Relaxed surfaces of MnN (P63/mmc)

Miller indices refer to the conventional cell with roughly a = 3.5 Å, c = 4.1 Å. A slab's termination, or an adsorbate's site, needn't be the most stable one. Unless it was free, the lattice is the bulk crystal's, which may come from another functional.

A (10-10) slab (8 Mn and 8 N atoms), relaxed in r2SCAN:
16
Lattice="3.5144 0 0 0 4.0131 0 0 0 24.4251" pbc="T T F"
N 1.757 1.003 7.253
Mn 1.757 3.01 7.362
Mn 0 1.003 8.068
N 0 3.01 8.185
N 0 1.003 10.184
Mn 0 3.01 10.246
Mn 1.757 1.003 11.163
N 1.757 3.01 11.205
N 1.757 1.003 13.219
Mn 1.757 3.01 13.261
Mn 0 1.003 14.178
N 0 3.01 14.24
N 0 1.003 16.239
Mn 0 3.01 16.356
Mn 1.757 1.003 17.062
N 1.757 3.01 17.171

A (21-30) slab (20 Mn and 20 N atoms), relaxed in r2SCAN:
40
Lattice="4.0131 0 0 0 9.2982 0 0 0 25.0166" pbc="T T F"
N 3.01 7.182 7.151
Mn 1.003 7.099 7.252
N 1.003 5.217 7.62
Mn 3.01 5.349 7.691
N 3.01 1.236 8.435
Mn 1.003 1.218 8.516
Mn 3.01 8.599 8.496
N 1.003 8.557 8.591
Mn 1.003 4.618 9.488
N 3.01 4.611 9.549
Mn 3.01 2.629 9.779
N 1.003 2.654 9.861
N 3.01 7.94 10.516
Mn 1.003 7.921 10.552
N 1.003 5.97 11.026
Mn 3.01 5.993 11.03
Mn 1.003 1.978 11.781
N 3.01 1.979 11.751
N 1.003 9.274 12.047
Mn 3.01 9.276 12.033
Mn 1.003 5.327 12.969
N 3.01 5.33 12.954
Mn 3.01 3.328 13.221
N 1.003 3.327 13.251
Mn 1.003 8.611 13.972
N 3.01 8.634 13.975
N 1.003 6.664 14.486
Mn 3.01 6.682 14.45
N 3.01 2.651 15.141
Mn 1.003 2.677 15.223
N 1.003 0.694 15.452
Mn 3.01 0.688 15.514
N 3.01 6.047 16.411
Mn 3.01 4.088 16.486
Mn 1.003 6.005 16.507
N 1.003 4.069 16.567
Mn 1.003 9.255 17.311
N 3.01 0.089 17.382
Mn 3.01 7.505 17.75
N 1.003 7.422 17.851

A (10-12) slab (14 Mn and 14 N atoms), relaxed in r2SCAN:
28
Lattice="3.5144 0 0 0 7.2909 0 0 0 26.565" pbc="T T F"
N 1.757 0.387 7.437
Mn 0 7.17 7.861
N 0 5.516 8.845
Mn 1.757 1.631 8.913
N 0 0.999 9.426
Mn 1.757 4.756 9.356
N 1.757 3.034 10.38
Mn 0 6.579 10.546
Mn 0 2.207 11.037
N 1.757 5.825 11.094
N 0 0.463 12.165
Mn 1.757 4.102 12.155
N 0 3.29 12.74
Mn 1.757 6.935 12.729
Mn 0 1.566 13.836
N 1.757 5.211 13.825
N 1.757 0.747 14.401
Mn 0 4.399 14.41
N 0 2.676 15.471
Mn 1.757 6.294 15.528
Mn 1.757 1.923 16.019
N 0 5.467 16.185
N 1.757 0.211 17.139
Mn 0 3.745 17.21
N 1.757 2.985 17.721
Mn 0 6.87 17.651
Mn 1.757 1.331 18.704
N 0 0.823 19.128

A (0001) slab (6 Mn and 6 N atoms), relaxed in r2SCAN:
12
Lattice="3.5144 0 0 -1.7572 3.0435 0 0 0 24.3126" pbc="T T F"
N 1.757 1.015 7.121
Mn 0 2.029 7.16
Mn 1.757 1.015 9.109
N 0 2.029 9.165
N 1.757 1.015 11.132
Mn 0 2.029 11.151
Mn 1.757 1.015 13.162
N 0 2.029 13.18
N 1.757 1.015 15.147
Mn 0 2.029 15.203
Mn 1.757 1.015 17.153
N 0 2.029 17.192

A (20-23) slab (22 Mn and 22 N atoms), relaxed in r2SCAN:
44
Lattice="3.5144 0 0 1.7572 12.1568 0 0 0 26.5039" pbc="T T F"
N 1.757 0.862 7.488
Mn 3.514 0.413 7.975
N 3.514 5.9 8.423
Mn 1.757 2.296 8.773
Mn 1.757 5.445 8.887
N 1.757 11.069 9.175
N 3.514 1.736 9.369
Mn 3.514 7.261 9.789
Mn 3.514 10.388 9.785
N 1.757 3.874 10.069
N 1.757 6.709 10.381
Mn 3.514 0.196 10.717
Mn 3.514 3.141 10.805
N 3.514 8.828 11.051
N 3.514 11.681 11.362
Mn 1.757 5.146 11.703
Mn 1.757 8.096 11.81
N 3.514 1.579 12.161
N 3.514 4.452 12.355
Mn 3.514 10.113 12.653
Mn 1.757 0.845 12.832
N 1.757 6.507 13.161
N 1.757 9.387 13.344
Mn 3.514 2.892 13.673
Mn 3.514 5.781 13.852
N 3.514 11.442 14.15
N 1.757 2.159 14.345
Mn 1.757 7.798 14.696
Mn 1.757 10.748 14.802
N 3.514 4.214 15.144
N 3.514 7.066 15.454
Mn 1.757 0.596 15.7
Mn 1.757 3.542 15.789
N 1.757 9.186 16.124
N 1.757 12.019 16.436
Mn 3.514 5.506 16.721
Mn 3.514 8.633 16.716
N 1.757 2.002 17.136
N 1.757 4.825 17.331
Mn 1.757 10.449 17.619
Mn 3.514 1.441 17.732
N 3.514 9.994 18.083
Mn 1.757 3.324 18.53
N 3.514 2.875 19.017

A (10-14) slab (22 Mn and 22 N atoms), relaxed in r2SCAN:
44
Lattice="3.5144 0 0 0 12.8185 0 0 0 24.1259" pbc="T T F"
Mn 1.757 6.044 7.3
N 1.757 12.324 7.324
N 0 5.253 7.461
Mn 0 11.741 7.623
N 0 9.885 8.112
Mn 0 3.383 8.167
N 1.757 2.5 8.425
Mn 1.757 9 8.419
Mn 1.757 0.567 8.967
N 1.757 7.04 8.987
Mn 0 6.017 9.344
N 0 12.478 9.388
N 0 4.098 10.022
Mn 0 10.512 10.012
Mn 1.757 3.127 10.299
N 1.757 9.59 10.342
N 1.757 1.224 10.937
Mn 1.757 7.656 10.934
N 0 6.671 11.243
Mn 0 0.29 11.286
Mn 0 4.742 11.897
N 0 11.164 11.909
N 1.757 3.79 12.214
Mn 1.757 10.211 12.225
Mn 1.757 1.845 12.837
N 1.757 8.283 12.88
N 0 0.911 13.186
Mn 0 7.298 13.189
N 0 5.364 13.78
Mn 0 11.827 13.824
Mn 1.757 4.442 14.11
N 1.757 10.856 14.101
N 1.757 2.476 14.735
Mn 1.757 8.937 14.779
N 0 7.913 15.136
Mn 0 1.568 15.155
Mn 0 5.954 15.703
N 0 12.453 15.698
N 1.757 5.069 16.011
Mn 1.757 11.571 15.955
Mn 1.757 3.213 16.499
N 1.757 9.701 16.661
N 0 2.63 16.799
Mn 0 8.91 16.822

A (10-11) slab (10 Mn and 10 N atoms), relaxed in r2SCAN:
20
Lattice="3.5144 0 0 1.7572 5.0366 0 0 0 26.0009" pbc="T T F"
N 1.757 1.609 7.448
Mn 3.514 1.255 7.992
Mn 1.757 3.208 8.519
N 3.514 2.776 9.205
N 1.757 4.991 9.478
Mn 3.514 4.411 10.341
Mn 3.514 1.508 10.819
N 1.757 0.944 11.592
N 3.514 3.14 11.973
Mn 1.757 2.545 12.789
Mn 3.514 4.726 13.213
N 1.757 4.131 14.029
N 1.757 1.29 14.411
Mn 3.514 0.727 15.184
Mn 1.757 2.861 15.662
N 3.514 2.281 16.525
N 1.757 4.495 16.798
Mn 3.514 4.064 17.484
Mn 3.514 0.98 18.011
N 1.757 0.625 18.555

A (10-14) slab (22 Mn and 22 N atoms), relaxed in r2SCAN:
44
Lattice="3.5144 0 0 0 12.8185 0 0 0 25.0787" pbc="T T F"
Mn 1.757 11.76 7.285
N 0 10.966 7.469
N 0 2.488 8.209
Mn 0 9.117 8.202
Mn 1.757 1.894 8.492
N 1.757 8.215 8.468
N 1.757 12.796 8.975
Mn 1.757 6.363 9.144
Mn 0 11.765 9.337
N 0 5.466 9.374
Mn 0 3.508 9.882
N 0 9.875 10.069
N 1.757 2.571 10.285
Mn 1.757 8.907 10.349
Mn 1.757 0.609 10.905
N 1.757 6.99 11
N 0 12.44 11.218
Mn 0 6.029 11.27
N 0 4.123 11.872
Mn 0 10.534 11.938
Mn 1.757 3.185 12.184
N 1.757 9.553 12.256
N 1.757 1.255 12.818
Mn 1.757 7.622 12.889
Mn 0 0.274 13.137
N 0 6.684 13.201
Mn 0 4.778 13.803
N 0 11.186 13.857
N 1.757 3.817 14.072
Mn 1.757 10.198 14.17
Mn 1.757 1.901 14.725
N 1.757 8.236 14.788
N 0 0.933 15.006
Mn 0 7.299 15.191
N 0 5.342 15.699
Mn 0 11.861 15.738
Mn 1.757 4.444 15.929
N 1.757 10.829 16.099
N 1.757 2.593 16.607
Mn 1.757 8.913 16.581
Mn 0 1.691 16.873
N 0 8.317 16.863
N 0 12.66 17.606
Mn 1.757 11.865 17.79

A (10-13) slab (18 Mn and 18 N atoms), relaxed in r2SCAN:
36
Lattice="3.5144 0 0 1.7572 9.9736 0 0 0 25.0975" pbc="T T F"
N 3.514 9.76 7.365
Mn 1.757 9.205 7.71
Mn 3.514 3.6 7.935
N 1.757 2.841 8.167
N 1.757 7.417 8.396
Mn 3.514 6.592 8.784
Mn 1.757 0.978 8.913
N 3.514 0.135 9.412
N 3.514 4.708 9.534
Mn 1.757 3.717 9.969
Mn 1.757 8.232 10.229
N 3.514 7.362 10.668
N 1.757 1.873 10.785
Mn 3.514 0.977 11.223
Mn 3.514 5.493 11.418
N 1.757 4.558 11.809
N 1.757 9.072 12.046
Mn 3.514 8.162 12.473
Mn 1.757 2.698 12.621
N 3.514 1.788 13.048
N 3.514 6.302 13.285
Mn 1.757 5.367 13.676
Mn 1.757 9.882 13.871
N 3.514 8.987 14.309
N 1.757 3.498 14.426
Mn 3.514 2.628 14.865
Mn 3.514 7.143 15.125
N 1.757 6.151 15.56
N 3.514 0.751 15.682
Mn 3.514 9.882 16.181
Mn 1.757 4.268 16.31
N 3.514 3.443 16.698
N 3.514 8.019 16.927
Mn 1.757 7.26 17.159
Mn 3.514 1.655 17.384
N 1.757 1.1 17.729

A (30-32) slab (24 Mn and 24 N atoms), relaxed in r2SCAN:
48
Lattice="3.5144 0 0 0 13.4905 0 0 0 26.0498" pbc="T T F"
N 1.757 2.182 7.486
Mn 0 1.902 8.069
Mn 1.757 3.942 8.313
N 0 10.648 8.365
N 0 3.606 9.027
Mn 1.757 10.392 8.962
N 1.757 5.796 9.059
Mn 0 12.415 9.133
N 0 0.853 9.752
Mn 0 5.421 9.813
N 1.757 12.111 9.888
Mn 1.757 7.472 10.037
Mn 1.757 0.437 10.699
N 1.757 9.367 10.656
Mn 0 2.615 10.821
N 0 7.132 10.806
Mn 0 8.951 11.624
N 1.757 2.194 11.676
N 0 4.422 11.691
Mn 1.757 11.141 11.702
N 1.757 12.966 12.537
Mn 1.757 3.995 12.556
Mn 0 6.197 12.642
N 0 10.716 12.573
Mn 0 12.543 13.409
Mn 1.757 1.255 13.496
N 1.757 5.775 13.514
N 0 8.024 13.479
Mn 1.757 7.6 14.349
N 0 0.828 14.361
N 1.757 3.056 14.375
Mn 0 9.79 14.428
Mn 0 2.635 15.23
N 0 11.609 15.245
Mn 1.757 4.813 15.353
N 1.757 9.374 15.395
Mn 1.757 11.269 16.014
N 1.757 6.629 16.163
Mn 0 13.32 16.238
N 0 4.397 16.299
Mn 0 6.326 16.918
N 0 1.644 17.024
N 1.757 12.945 16.993
Mn 1.757 8.348 17.09
Mn 1.757 1.308 17.738
N 0 8.093 17.686
Mn 0 3.348 17.982
N 1.757 3.068 18.565

A (20-21) slab (16 Mn and 16 N atoms), relaxed in r2SCAN:
32
Lattice="3.5144 0 0 1.7572 8.5838 0 0 0 25.9004" pbc="T T F"
N 1.757 2.438 7.475
Mn 3.514 2.213 8.086
Mn 1.757 4.272 8.122
N 1.757 6.194 8.669
N 3.514 4.016 8.868
Mn 3.514 5.904 9.457
Mn 1.757 7.978 9.454
N 3.514 1.341 9.873
N 3.514 7.719 10.261
Mn 3.514 3.217 10.749
Mn 1.757 1.027 10.878
N 3.514 5.111 11.423
N 1.757 2.877 11.649
Mn 3.514 6.974 12.176
Mn 1.757 4.774 12.336
N 1.757 0.304 12.812
N 1.757 6.636 13.09
Mn 1.757 2.166 13.566
Mn 1.757 8.55 13.725
N 1.757 4.063 14.252
N 3.514 1.829 14.479
Mn 1.757 5.913 15.024
Mn 3.514 3.723 15.153
N 1.757 7.804 15.641
N 3.514 5.599 16.028
Mn 3.514 1.036 16.445
Mn 3.514 7.546 16.448
N 3.514 2.924 17.034
N 1.757 0.746 17.233
Mn 1.757 2.668 17.78
Mn 3.514 4.727 17.816
N 1.757 4.503 18.427

A (30-31) slab (22 Mn and 22 N atoms), relaxed in r2SCAN:
44
Lattice="3.5144 0 0 1.7572 12.4179 0 0 0 25.5911" pbc="T T F"
N 1.755 2.735 7.466
Mn 1.756 4.628 7.912
Mn 3.512 2.569 8.097
N 1.756 6.605 8.252
N 3.513 4.453 8.679
Mn 1.757 8.47 8.874
Mn 3.514 6.392 9.053
N 1.758 10.421 9.196
N 3.514 8.278 9.672
Mn 1.757 12.305 9.758
N 3.514 1.876 9.959
Mn 3.515 10.231 10.015
Mn 3.514 3.85 10.633
N 3.515 12.129 10.594
Mn 1.757 1.676 10.991
N 3.514 5.811 11.1
N 1.757 3.609 11.565
Mn 3.514 7.738 11.66
Mn 1.757 5.571 12.043
N 3.514 9.7 12.076
N 1.757 7.506 12.592
Mn 3.515 11.629 12.603
N 1.758 1.182 13
Mn 1.757 9.477 12.989
Mn 1.758 3.117 13.549
N 1.758 11.406 13.516
Mn 3.515 0.95 13.932
N 1.757 5.079 14.027
N 3.515 2.877 14.492
Mn 1.757 7.012 14.601
Mn 3.515 4.838 14.959
N 1.757 8.977 14.997
N 3.515 6.812 15.633
Mn 1.757 10.875 15.576
Mn 3.514 8.801 15.833
N 3.515 0.41 15.92
N 3.514 10.685 16.396
Mn 3.515 2.295 16.538
Mn 1.758 0.218 16.718
N 3.516 4.235 16.913
N 1.758 2.083 17.34
Mn 3.515 6.118 17.495
Mn 1.758 4.059 17.68
N 1.758 5.951 18.127

A (11-22) slab (16 Mn and 16 N atoms), relaxed in r2SCAN:
32
Lattice="5.3344 0 0 0 6.0871 0 0 0 24.8555" pbc="T T F"
N 0.624 2.091 7.38
Mn 0.682 3.945 7.444
Mn 5.016 0.982 8.508
N 4.943 5.149 8.501
Mn 2.131 2.1 8.616
N 2.184 4.015 8.566
N 3.799 1.964 9.691
Mn 3.774 4.085 9.702
Mn 1.11 5.09 9.822
N 1.114 0.972 9.868
Mn 2.652 0.99 11.114
Mn 5.264 2.046 11.123
N 5.28 4.049 11.114
N 2.631 5.056 11.11
N 4.143 1.008 12.45
N 1.442 2.035 12.405
Mn 1.452 4.06 12.423
Mn 4.132 5.071 12.432
Mn 0.321 0.998 13.732
Mn 2.933 2.054 13.742
N 2.954 4.075 13.745
N 0.305 5.082 13.741
N 4.471 2.071 14.987
Mn 4.475 4.041 15.033
N 1.786 1.08 15.165
Mn 1.811 5.046 15.154
Mn 3.454 0.944 16.239
Mn 0.569 2.062 16.347
N 3.401 5.116 16.289
N 0.642 3.981 16.354
Mn 4.903 5.186 17.411
N 4.961 0.953 17.475

A (11-24) slab (24 Mn and 24 N atoms), relaxed in r2SCAN:
48
Lattice="6.0871 0 0 0 8.0937 0 0 0 23.8638" pbc="T T F"
N 0.902 3.703 7.303
N 5.187 7.75 7.302
Mn 5.154 3.779 7.365
Mn 0.935 7.826 7.365
N 3.991 2.415 8.049
N 2.099 6.462 8.049
Mn 2.048 2.498 8.081
Mn 4.041 6.545 8.081
Mn 5.053 0.905 8.825
N 1.073 0.978 8.838
Mn 1.036 4.952 8.825
N 5.016 5.025 8.837
Mn 4.036 3.434 9.765
N 2.042 3.497 9.807
Mn 2.053 7.481 9.765
N 4.047 7.545 9.806
N 5.081 1.934 10.596
Mn 1.016 1.958 10.626
N 1.008 5.981 10.596
Mn 5.073 6.005 10.625
N 2.032 0.426 11.494
Mn 4.052 0.447 11.511
Mn 2.037 4.494 11.512
N 4.056 4.473 11.493
Mn 5.08 2.934 12.352
N 1.013 2.955 12.37
Mn 1.008 6.98 12.352
N 5.076 7.002 12.37
Mn 2.029 1.423 13.239
Mn 4.06 5.47 13.238
N 4.051 1.447 13.268
N 2.037 5.494 13.268
N 5.085 3.931 14.057
Mn 0.992 3.994 14.099
N 1.003 7.977 14.058
Mn 5.097 8.04 14.099
N 1.972 2.403 15.027
Mn 4.08 2.476 15.039
Mn 2.009 6.523 15.039
N 4.117 6.45 15.026
Mn 0.998 0.883 15.783
N 5.142 0.966 15.815
Mn 5.092 4.93 15.782
N 0.947 5.013 15.815
Mn 2.11 3.649 16.499
Mn 3.979 7.696 16.498
N 3.946 3.725 16.56
N 2.143 7.771 16.561

A (21-32) slab (22 Mn and 22 N atoms), relaxed in r2SCAN:
44
Lattice="5.3344 0 0 -0.7037 8.0631 0 0 0 25.5904" pbc="T T F"
N 4.278 2.863 7.396
Mn -0.062 4.4 7.639
Mn 2.84 3.787 8.322
N 2.441 7.954 8.378
Mn 4.093 1.441 8.533
N 3.893 5.363 8.527
N 1.234 4.658 9.066
Mn 2.413 6.327 9.341
Mn 1.689 0.624 9.357
N 2.69 2.278 9.556
N 0.006 1.478 10.044
Mn -0.292 5.549 10.12
Mn 1.166 3.15 10.467
N 0.864 7.106 10.489
N 3.528 6.38 11.1
Mn 3.905 2.369 11.186
Mn -0.675 8.007 11.442
N -0.317 4.007 11.48
N 2.37 3.234 12.129
Mn 2.032 7.264 12.128
N 3.877 0.827 12.478
Mn 3.518 4.865 12.452
N 1.212 0.082 13.11
Mn 0.867 4.107 13.136
Mn 2.353 1.708 13.46
N 2.015 5.738 13.459
Mn 5.06 0.966 14.146
N 4.702 4.965 14.108
Mn 0.479 6.603 14.402
N 0.857 2.592 14.489
N 3.521 1.866 15.099
Mn 3.219 5.822 15.121
Mn 4.677 3.423 15.468
N 4.379 7.494 15.544
N 1.695 6.694 16.032
Mn 3.4 0.285 16.232
Mn 1.971 2.645 16.247
N 3.151 4.314 16.522
N 0.492 3.609 17.061
Mn 0.292 7.531 17.055
N 1.943 1.019 17.21
Mn 1.545 5.185 17.266
Mn 4.446 4.572 17.949
N 0.106 6.109 18.192
